Relaxed structures from a DFT study of the reaction AsH2* → AsH* + H* (decomposition of an adsorbed fragment; the group's H moves to a surface Si atom that is two bonds from its site, and its As atom bonds to a surface Si atom that is two bonds from its site) at the two atoms of one dimer (Si-AsH2 and Si-H) on otherwise clean Si(001)-2×1

They can include metastable forms and reference structures, such as a clean host or a free molecule. Learned potentials proposed many of the starting structures, and made any amorphous part.

A slab (AsH35Si112), relaxed in r2SCAN+rVV10 with the first 64 atoms held:
148
Lattice="15.3748 0 0 0 15.3748 0 0 0 25" pbc="T T F"
H 1.922 0.789 6
H 5.766 0.789 6
H 9.609 0.789 6
H 13.453 0.789 6
H 1.922 3.055 6
H 5.766 3.055 6
H 9.609 3.055 6
H 13.453 3.055 6
H 1.922 4.633 6
H 5.766 4.633 6
H 9.609 4.633 6
H 13.453 4.633 6
H 1.922 6.899 6
H 5.766 6.899 6
H 9.609 6.899 6
H 13.453 6.899 6
H 1.922 8.476 6
H 5.766 8.476 6
H 9.609 8.476 6
H 13.453 8.476 6
H 1.922 10.742 6
H 5.766 10.742 6
H 9.609 10.742 6
H 13.453 10.742 6
H 1.922 12.32 6
H 5.766 12.32 6
H 9.609 12.32 6
H 13.453 12.32 6
H 1.922 14.586 6
H 5.766 14.586 6
H 9.609 14.586 6
H 13.453 14.586 6
Si 1.922 1.922 6.968
Si 5.766 1.922 6.968
Si 9.609 1.922 6.968
Si 13.453 1.922 6.968
Si 1.922 5.766 6.968
Si 5.766 5.766 6.968
Si 9.609 5.766 6.968
Si 13.453 5.766 6.968
Si 1.922 9.609 6.968
Si 5.766 9.609 6.968
Si 9.609 9.609 6.968
Si 13.453 9.609 6.968
Si 1.922 13.453 6.968
Si 5.766 13.453 6.968
Si 9.609 13.453 6.968
Si 13.453 13.453 6.968
Si 0 1.922 8.327
Si 3.844 1.922 8.327
Si 7.687 1.922 8.327
Si 11.531 1.922 8.327
Si 0 5.766 8.327
Si 3.844 5.766 8.327
Si 7.687 5.766 8.327
Si 11.531 5.766 8.327
Si 0 9.609 8.327
Si 3.844 9.609 8.327
Si 7.687 9.609 8.327
Si 11.531 9.609 8.327
Si 0 13.453 8.327
Si 3.844 13.453 8.327
Si 7.687 13.453 8.327
Si 11.531 13.453 8.327
Si 3.899 0.003 9.686
Si 7.658 0.003 9.697
Si 11.54 0.008 9.718
Si 15.339 0.001 9.691
Si 3.872 3.835 9.678
Si 7.651 3.838 9.684
Si 11.59 3.83 9.655
Si 15.336 3.842 9.673
Si 3.889 7.695 9.662
Si 7.663 7.693 9.672
Si 11.601 7.704 9.67
Si 15.357 7.69 9.685
Si 3.872 11.529 9.698
Si 7.636 11.527 9.697
Si 11.533 11.521 9.698
Si 15.312 11.53 9.679
Si 1.94 0 10.94
Si 1.908 3.844 10.939
Si 9.643 3.801 10.9
Si 1.95 7.689 10.94
Si 9.64 7.736 10.907
Si 1.891 11.532 10.939
Si 9.58 0.025 11.028
Si 9.575 11.498 10.993
Si 5.749 3.818 11.126
Si 13.457 3.841 11.118
Si 5.766 7.707 11.097
Si 13.479 7.696 11.137
Si 13.426 11.525 11.135
Si 5.781 0.009 11.154
Si 13.449 0.004 11.151
Si 5.755 11.527 11.168
Si 9.731 5.765 12.083
Si 1.918 1.922 12.266
Si 1.947 5.766 12.266
Si 1.909 9.61 12.267
Si 9.559 9.574 12.346
Si 9.563 13.432 12.3
Si 1.911 13.453 12.268
Si 9.549 1.979 12.366
Si 5.739 5.774 12.449
Si 13.46 1.938 12.549
Si 13.497 5.76 12.516
Si 13.449 13.446 12.544
Si 5.776 1.926 12.588
Si 5.756 9.585 12.566
Si 13.437 9.61 12.557
Si 5.758 13.463 12.564
Si 7.873 5.766 13.413
Si 11.45 5.773 13.693
Si 3.73 1.81 13.8
Si 0.109 2.041 13.805
Si 11.441 1.995 13.824
Si 0.13 5.657 13.791
Si 3.768 5.875 13.8
Si 3.723 9.498 13.8
Si 11.397 9.592 13.807
Si 0.095 9.717 13.806
Si 0.096 13.344 13.804
Si 11.413 13.4 13.783
Si 7.774 13.493 13.834
Si 3.724 13.564 13.804
Si 7.762 1.974 13.941
Si 7.741 9.502 13.899
Si 0.976 0.002 14.536
Si 2.869 3.848 14.53
Si 0.994 7.69 14.534
Si 2.848 11.531 14.538
Si 10.488 0.016 14.57
Si 10.735 3.928 14.929
Si 8.35 4.093 14.956
Si 8.397 7.426 14.952
Si 10.793 7.63 14.969
Si 8.366 11.509 14.962
Si 10.759 11.506 15.029
Si 8.283 0.014 15.186
Si 3.197 0.002 15.263
Si 0.645 3.854 15.263
Si 3.22 7.685 15.261
Si 0.624 11.53 15.262
H 6.295 5.795 16.208
H 11.33 7.567 16.36
H 11.3 11.531 16.417
As 7.737 5.775 16.719

A slab (AsH35Si112), relaxed in r2SCAN+rVV10 with the first 64 atoms held:
148
Lattice="15.3748 0 0 0 15.3748 0 0 0 25" pbc="T T F"
H 1.922 0.789 6
H 5.766 0.789 6
H 9.609 0.789 6
H 13.453 0.789 6
H 1.922 3.055 6
H 5.766 3.055 6
H 9.609 3.055 6
H 13.453 3.055 6
H 1.922 4.633 6
H 5.766 4.633 6
H 9.609 4.633 6
H 13.453 4.633 6
H 1.922 6.899 6
H 5.766 6.899 6
H 9.609 6.899 6
H 13.453 6.899 6
H 1.922 8.476 6
H 5.766 8.476 6
H 9.609 8.476 6
H 13.453 8.476 6
H 1.922 10.742 6
H 5.766 10.742 6
H 9.609 10.742 6
H 13.453 10.742 6
H 1.922 12.32 6
H 5.766 12.32 6
H 9.609 12.32 6
H 13.453 12.32 6
H 1.922 14.586 6
H 5.766 14.586 6
H 9.609 14.586 6
H 13.453 14.586 6
Si 1.922 1.922 6.968
Si 5.766 1.922 6.968
Si 9.609 1.922 6.968
Si 13.453 1.922 6.968
Si 1.922 5.766 6.968
Si 5.766 5.766 6.968
Si 9.609 5.766 6.968
Si 13.453 5.766 6.968
Si 1.922 9.609 6.968
Si 5.766 9.609 6.968
Si 9.609 9.609 6.968
Si 13.453 9.609 6.968
Si 1.922 13.453 6.968
Si 5.766 13.453 6.968
Si 9.609 13.453 6.968
Si 13.453 13.453 6.968
Si 0 1.922 8.327
Si 3.844 1.922 8.327
Si 7.687 1.922 8.327
Si 11.531 1.922 8.327
Si 0 5.766 8.327
Si 3.844 5.766 8.327
Si 7.687 5.766 8.327
Si 11.531 5.766 8.327
Si 0 9.609 8.327
Si 3.844 9.609 8.327
Si 7.687 9.609 8.327
Si 11.531 9.609 8.327
Si 0 13.453 8.327
Si 3.844 13.453 8.327
Si 7.687 13.453 8.327
Si 11.531 13.453 8.327
Si 3.906 0.002 9.684
Si 7.683 0.011 9.71
Si 11.558 0.01 9.72
Si 3.861 3.836 9.672
Si 7.634 3.839 9.673
Si 11.581 3.827 9.659
Si 15.332 3.838 9.67
Si 3.889 7.696 9.664
Si 7.656 7.69 9.666
Si 11.599 7.703 9.67
Si 15.358 7.691 9.681
Si 3.868 11.527 9.699
Si 7.638 11.527 9.698
Si 11.533 11.523 9.704
Si 15.308 11.53 9.682
Si 15.343 15.373 9.692
Si 1.903 3.843 10.94
Si 9.618 3.811 10.889
Si 1.949 7.692 10.939
Si 9.631 7.765 10.896
Si 1.887 11.53 10.943
Si 1.946 15.367 10.938
Si 9.573 11.507 11
Si 9.617 0.026 11.05
Si 5.736 3.827 11.116
Si 13.453 3.827 11.116
Si 5.767 7.718 11.1
Si 13.483 7.708 11.131
Si 13.426 11.523 11.145
Si 5.793 15.372 11.149
Si 5.753 11.518 11.163
Si 13.462 15.351 11.163
Si 9.692 5.783 12.052
Si 1.919 1.917 12.257
Si 1.943 5.767 12.261
Si 1.911 9.609 12.273
Si 9.629 13.436 12.324
Si 1.917 13.451 12.274
Si 9.564 2.013 12.392
Si 5.721 5.779 12.445
Si 9.58 9.58 12.356
Si 13.483 1.92 12.545
Si 13.521 5.758 12.484
Si 5.742 1.927 12.563
Si 5.78 9.588 12.583
Si 13.421 9.609 12.567
Si 13.424 13.427 12.581
Si 5.764 13.451 12.558
Si 7.852 5.788 13.413
Si 11.465 5.811 13.627
Si 3.718 1.806 13.803
Si 0.125 2.025 13.806
Si 0.132 5.658 13.792
Si 3.757 5.879 13.801
Si 3.733 9.497 13.797
Si 0.088 9.718 13.804
Si 11.392 9.665 13.828
Si 0.095 13.333 13.808
Si 7.79 13.362 13.809
Si 3.734 13.557 13.805
Si 11.494 1.835 13.871
Si 7.703 2.043 13.933
Si 7.775 9.54 13.917
Si 11.403 13.312 13.851
Si 2.862 3.849 14.527
Si 0.993 7.696 14.532
Si 2.856 11.525 14.541
Si 0.987 15.357 14.54
Si 8.621 0.008 14.612
Si 10.657 3.86 14.56
Si 8.417 7.445 14.938
Si 10.81 7.648 14.943
Si 8.333 4.118 14.963
Si 10.859 15.297 15.039
Si 8.523 11.478 15.08
Si 0.641 3.848 15.26
Si 3.221 7.689 15.264
Si 0.633 11.524 15.264
Si 10.932 11.477 15.286
Si 3.211 15.368 15.269
H 6.375 5.786 16.304
H 11.337 7.513 16.334
H 7.85 11.559 16.411
As 7.839 5.804 16.745

A slab (AsH35Si112), relaxed in r2SCAN+rVV10 with the first 64 atoms held:
148
Lattice="15.3748 0 0 0 15.3748 0 0 0 25" pbc="T T F"
H 1.922 0.789 6
H 5.766 0.789 6
H 9.609 0.789 6
H 13.453 0.789 6
H 1.922 3.055 6
H 5.766 3.055 6
H 9.609 3.055 6
H 13.453 3.055 6
H 1.922 4.633 6
H 5.766 4.633 6
H 9.609 4.633 6
H 13.453 4.633 6
H 1.922 6.899 6
H 5.766 6.899 6
H 9.609 6.899 6
H 13.453 6.899 6
H 1.922 8.476 6
H 5.766 8.476 6
H 9.609 8.476 6
H 13.453 8.476 6
H 1.922 10.742 6
H 5.766 10.742 6
H 9.609 10.742 6
H 13.453 10.742 6
H 1.922 12.32 6
H 5.766 12.32 6
H 9.609 12.32 6
H 13.453 12.32 6
H 1.922 14.586 6
H 5.766 14.586 6
H 9.609 14.586 6
H 13.453 14.586 6
Si 1.922 1.922 6.968
Si 5.766 1.922 6.968
Si 9.609 1.922 6.968
Si 13.453 1.922 6.968
Si 1.922 5.766 6.968
Si 5.766 5.766 6.968
Si 9.609 5.766 6.968
Si 13.453 5.766 6.968
Si 1.922 9.609 6.968
Si 5.766 9.609 6.968
Si 9.609 9.609 6.968
Si 13.453 9.609 6.968
Si 1.922 13.453 6.968
Si 5.766 13.453 6.968
Si 9.609 13.453 6.968
Si 13.453 13.453 6.968
Si 0 1.922 8.327
Si 3.844 1.922 8.327
Si 7.687 1.922 8.327
Si 11.531 1.922 8.327
Si 0 5.766 8.327
Si 3.844 5.766 8.327
Si 7.687 5.766 8.327
Si 11.531 5.766 8.327
Si 0 9.609 8.327
Si 3.844 9.609 8.327
Si 7.687 9.609 8.327
Si 11.531 9.609 8.327
Si 0 13.453 8.327
Si 3.844 13.453 8.327
Si 7.687 13.453 8.327
Si 11.531 13.453 8.327
Si 3.909 0 9.687
Si 7.683 0.012 9.714
Si 11.565 0.011 9.715
Si 3.858 3.836 9.671
Si 7.63 3.838 9.671
Si 11.582 3.827 9.657
Si 15.329 3.837 9.671
Si 3.893 7.696 9.666
Si 7.658 7.692 9.67
Si 11.604 7.702 9.664
Si 15.363 7.691 9.68
Si 3.864 11.527 9.698
Si 7.628 11.528 9.699
Si 11.52 11.527 9.71
Si 15.302 11.53 9.684
Si 15.348 15.373 9.689
Si 1.901 3.841 10.938
Si 9.617 3.817 10.882
Si 1.952 7.691 10.94
Si 9.641 7.776 10.889
Si 1.882 11.529 10.941
Si 1.948 15.366 10.939
Si 9.627 0.028 11.044
Si 9.555 11.524 11.01
Si 5.732 3.822 11.113
Si 13.45 3.822 11.118
Si 5.769 7.72 11.108
Si 13.486 7.704 11.124
Si 13.415 11.525 11.147
Si 5.745 11.516 11.167
Si 5.795 15.36 11.157
Si 13.468 15.352 11.154
Si 9.687 5.792 12.043
Si 1.917 1.916 12.257
Si 1.94 5.764 12.261
Si 1.911 9.608 12.274
Si 1.911 13.449 12.274
Si 9.588 13.459 12.342
Si 9.568 2.023 12.382
Si 5.718 5.773 12.442
Si 9.547 9.586 12.355
Si 13.475 1.912 12.546
Si 13.518 5.757 12.481
Si 5.739 1.921 12.557
Si 5.788 9.591 12.591
Si 13.425 9.604 12.56
Si 5.77 13.441 12.575
Si 13.421 13.434 12.579
Si 7.847 5.782 13.408
Si 11.458 5.788 13.616
Si 3.717 1.804 13.803
Si 0.119 2.023 13.804
Si 0.128 5.655 13.79
Si 3.756 5.874 13.801
Si 3.734 9.498 13.798
Si 11.386 9.594 13.807
Si 0.087 9.714 13.804
Si 0.089 13.334 13.808
Si 11.386 13.407 13.835
Si 3.73 13.55 13.805
Si 11.485 1.78 13.873
Si 7.708 2.009 13.908
Si 7.777 9.606 13.935
Si 7.765 13.275 13.88
Si 2.858 3.846 14.526
Si 10.66 3.819 14.53
Si 0.99 7.692 14.532
Si 2.849 11.522 14.544
Si 0.985 15.358 14.539
Si 8.614 15.324 14.594
Si 8.341 4.09 14.938
Si 8.381 7.458 14.926
Si 10.773 7.61 14.942
Si 10.711 11.486 15.057
Si 10.855 15.302 15.156
Si 0.635 3.845 15.259
Si 3.215 7.686 15.259
Si 0.623 11.522 15.263
Si 8.287 11.466 15.347
Si 3.207 15.364 15.265
H 6.376 5.741 16.292
H 11.324 7.497 16.325
H 11.393 11.483 16.386
As 7.842 5.773 16.724

A slab (AsH35Si112), relaxed in r2SCAN+rVV10 with the first 64 atoms held:
148
Lattice="15.3748 0 0 0 15.3748 0 0 0 25" pbc="T T F"
H 1.922 0.789 6
H 5.766 0.789 6
H 9.609 0.789 6
H 13.453 0.789 6
H 1.922 3.055 6
H 5.766 3.055 6
H 9.609 3.055 6
H 13.453 3.055 6
H 1.922 4.633 6
H 5.766 4.633 6
H 9.609 4.633 6
H 13.453 4.633 6
H 1.922 6.899 6
H 5.766 6.899 6
H 9.609 6.899 6
H 13.453 6.899 6
H 1.922 8.476 6
H 5.766 8.476 6
H 9.609 8.476 6
H 13.453 8.476 6
H 1.922 10.742 6
H 5.766 10.742 6
H 9.609 10.742 6
H 13.453 10.742 6
H 1.922 12.32 6
H 5.766 12.32 6
H 9.609 12.32 6
H 13.453 12.32 6
H 1.922 14.586 6
H 5.766 14.586 6
H 9.609 14.586 6
H 13.453 14.586 6
Si 1.922 1.922 6.968
Si 5.766 1.922 6.968
Si 9.609 1.922 6.968
Si 13.453 1.922 6.968
Si 1.922 5.766 6.968
Si 5.766 5.766 6.968
Si 9.609 5.766 6.968
Si 13.453 5.766 6.968
Si 1.922 9.609 6.968
Si 5.766 9.609 6.968
Si 9.609 9.609 6.968
Si 13.453 9.609 6.968
Si 1.922 13.453 6.968
Si 5.766 13.453 6.968
Si 9.609 13.453 6.968
Si 13.453 13.453 6.968
Si 0 1.922 8.327
Si 3.844 1.922 8.327
Si 7.687 1.922 8.327
Si 11.531 1.922 8.327
Si 0 5.766 8.327
Si 3.844 5.766 8.327
Si 7.687 5.766 8.327
Si 11.531 5.766 8.327
Si 0 9.609 8.327
Si 3.844 9.609 8.327
Si 7.687 9.609 8.327
Si 11.531 9.609 8.327
Si 0 13.453 8.327
Si 3.844 13.453 8.327
Si 7.687 13.453 8.327
Si 11.531 13.453 8.327
Si 15.342 -0.001 9.692
Si 3.867 3.847 9.697
Si 7.63 3.849 9.698
Si 15.306 3.844 9.683
Si 11.524 3.852 9.705
Si 3.9 7.679 9.669
Si 7.667 7.682 9.674
Si 11.612 7.673 9.663
Si 15.365 7.685 9.683
Si 3.858 11.538 9.676
Si 7.635 11.534 9.674
Si 11.578 11.548 9.662
Si 15.322 11.535 9.677
Si 3.905 15.373 9.689
Si 7.668 15.372 9.696
Si 11.562 15.365 9.709
Si 1.943 0.001 10.939
Si 1.887 3.842 10.94
Si 9.654 7.648 10.893
Si 1.957 7.686 10.941
Si 1.897 11.532 10.941
Si 9.614 11.573 10.893
Si 9.561 3.875 11.005
Si 9.606 15.349 11.005
Si 13.416 3.841 11.144
Si 5.778 7.661 11.114
Si 13.488 7.684 11.131
Si 5.737 11.548 11.115
Si 13.444 11.544 11.131
Si 5.748 3.854 11.168
Si 5.794 15.372 11.157
Si 13.459 15.368 11.159
Si 9.733 9.611 12.081
Si 1.913 1.922 12.269
Si 9.586 1.925 12.301
Si 1.915 5.764 12.268
Si 9.544 5.818 12.343
Si 1.947 9.609 12.268
Si 9.586 13.407 12.343
Si 1.911 13.455 12.266
Si 13.453 5.767 12.547
Si 5.745 9.604 12.456
Si 13.495 9.614 12.515
Si 5.76 1.922 12.566
Si 13.437 1.923 12.563
Si 5.777 5.781 12.591
Si 5.761 13.441 12.57
Si 13.427 13.445 12.575
Si 7.882 9.596 13.419
Si 11.446 9.617 13.69
Si 3.726 1.815 13.807
Si 11.407 1.824 13.827
Si 0.097 2.026 13.806
Si 7.778 2.022 13.839
Si 0.103 5.657 13.808
Si 11.421 5.831 13.799
Si 3.729 5.874 13.803
Si 3.77 9.501 13.802
Si 0.127 9.716 13.792
Si 0.097 13.341 13.804
Si 11.387 13.475 13.842
Si 3.725 13.564 13.799
Si 7.773 5.805 13.935
Si 7.747 13.314 13.909
Si 2.846 3.846 14.542
Si 0.998 7.686 14.535
Si 2.865 11.526 14.53
Si 0.982 15.37 14.539
Si 10.491 3.839 14.568
Si 8.672 15.362 14.593
Si 10.771 7.769 14.974
Si 8.376 7.923 14.956
Si 8.427 11.247 14.962
Si 10.819 11.479 14.973
Si 10.891 15.35 15.223
Si 3.206 -0.001 15.266
Si 0.621 3.84 15.265
Si 8.285 3.874 15.251
Si 3.223 7.689 15.261
Si 0.642 11.524 15.256
H 6.314 9.607 16.216
H 11.326 7.811 16.359
H 11.341 11.388 16.369
As 7.755 9.598 16.727

A slab (AsH35Si112), relaxed in r2SCAN+rVV10 with the first 64 atoms held:
148
Lattice="15.3748 0 0 0 15.3748 0 0 0 25" pbc="T T F"
H 1.922 0.789 6
H 5.766 0.789 6
H 9.609 0.789 6
H 13.453 0.789 6
H 1.922 3.055 6
H 5.766 3.055 6
H 9.609 3.055 6
H 13.453 3.055 6
H 1.922 4.633 6
H 5.766 4.633 6
H 9.609 4.633 6
H 13.453 4.633 6
H 1.922 6.899 6
H 5.766 6.899 6
H 9.609 6.899 6
H 13.453 6.899 6
H 1.922 8.476 6
H 5.766 8.476 6
H 9.609 8.476 6
H 13.453 8.476 6
H 1.922 10.742 6
H 5.766 10.742 6
H 9.609 10.742 6
H 13.453 10.742 6
H 1.922 12.32 6
H 5.766 12.32 6
H 9.609 12.32 6
H 13.453 12.32 6
H 1.922 14.586 6
H 5.766 14.586 6
H 9.609 14.586 6
H 13.453 14.586 6
Si 1.922 1.922 6.968
Si 5.766 1.922 6.968
Si 9.609 1.922 6.968
Si 13.453 1.922 6.968
Si 1.922 5.766 6.968
Si 5.766 5.766 6.968
Si 9.609 5.766 6.968
Si 13.453 5.766 6.968
Si 1.922 9.609 6.968
Si 5.766 9.609 6.968
Si 9.609 9.609 6.968
Si 13.453 9.609 6.968
Si 1.922 13.453 6.968
Si 5.766 13.453 6.968
Si 9.609 13.453 6.968
Si 13.453 13.453 6.968
Si 0 1.922 8.327
Si 3.844 1.922 8.327
Si 7.687 1.922 8.327
Si 11.531 1.922 8.327
Si 0 5.766 8.327
Si 3.844 5.766 8.327
Si 7.687 5.766 8.327
Si 11.531 5.766 8.327
Si 0 9.609 8.327
Si 3.844 9.609 8.327
Si 7.687 9.609 8.327
Si 11.531 9.609 8.327
Si 0 13.453 8.327
Si 3.844 13.453 8.327
Si 7.687 13.453 8.327
Si 11.531 13.453 8.327
Si 15.342 -0.001 9.692
Si 3.867 3.847 9.696
Si 7.63 3.849 9.698
Si 15.306 3.843 9.683
Si 11.524 3.852 9.706
Si 3.898 7.678 9.668
Si 7.668 7.683 9.674
Si 11.612 7.673 9.664
Si 15.365 7.685 9.683
Si 3.857 11.539 9.675
Si 7.635 11.534 9.674
Si 11.578 11.547 9.663
Si 15.323 11.535 9.677
Si 3.905 15.373 9.689
Si 7.669 15.372 9.696
Si 11.562 15.365 9.709
Si 1.944 0.001 10.94
Si 1.888 3.842 10.94
Si 9.654 7.648 10.895
Si 1.956 7.685 10.941
Si 1.897 11.532 10.941
Si 9.614 11.573 10.895
Si 9.561 3.876 11.006
Si 9.606 15.349 11.006
Si 13.417 3.84 11.144
Si 5.776 7.66 11.111
Si 13.488 7.683 11.132
Si 5.735 11.55 11.113
Si 13.444 11.545 11.131
Si 5.748 3.854 11.167
Si 5.795 15.371 11.156
Si 13.46 15.369 11.159
Si 9.736 9.611 12.085
Si 1.914 1.922 12.269
Si 9.586 1.926 12.3
Si 1.915 5.763 12.268
Si 9.543 5.819 12.346
Si 1.948 9.608 12.267
Si 9.586 13.407 12.346
Si 1.913 13.455 12.266
Si 5.739 9.604 12.449
Si 13.455 5.766 12.548
Si 13.499 9.614 12.514
Si 5.761 1.922 12.565
Si 13.437 1.923 12.564
Si 5.777 5.782 12.59
Si 5.762 13.441 12.569
Si 13.429 13.446 12.575
Si 7.875 9.596 13.41
Si 11.451 9.618 13.692
Si 3.727 1.816 13.807
Si 11.406 1.825 13.828
Si 0.099 2.026 13.806
Si 7.778 2.02 13.837
Si 0.104 5.655 13.809
Si 11.422 5.829 13.8
Si 3.729 5.876 13.802
Si 3.77 9.5 13.802
Si 0.13 9.715 13.792
Si 0.1 13.339 13.805
Si 11.389 13.477 13.843
Si 3.727 13.565 13.799
Si 7.77 5.81 13.937
Si 7.745 13.309 13.913
Si 2.85 3.847 14.544
Si 1.001 7.685 14.533
Si 2.871 11.527 14.532
Si 0.985 15.37 14.538
Si 10.489 3.839 14.57
Si 8.67 15.36 14.591
Si 10.778 7.769 14.976
Si 8.384 7.926 14.957
Si 8.437 11.242 14.963
Si 10.826 11.481 14.973
Si 8.282 3.874 15.248
Si 10.889 15.351 15.224
Si 3.209 0 15.266
Si 0.624 3.839 15.266
Si 3.225 7.69 15.262
Si 0.647 11.524 15.257
H 11.323 7.81 16.364
H 11.338 11.391 16.373
As 7.545 9.603 16.594
H 8.707 9.597 17.577
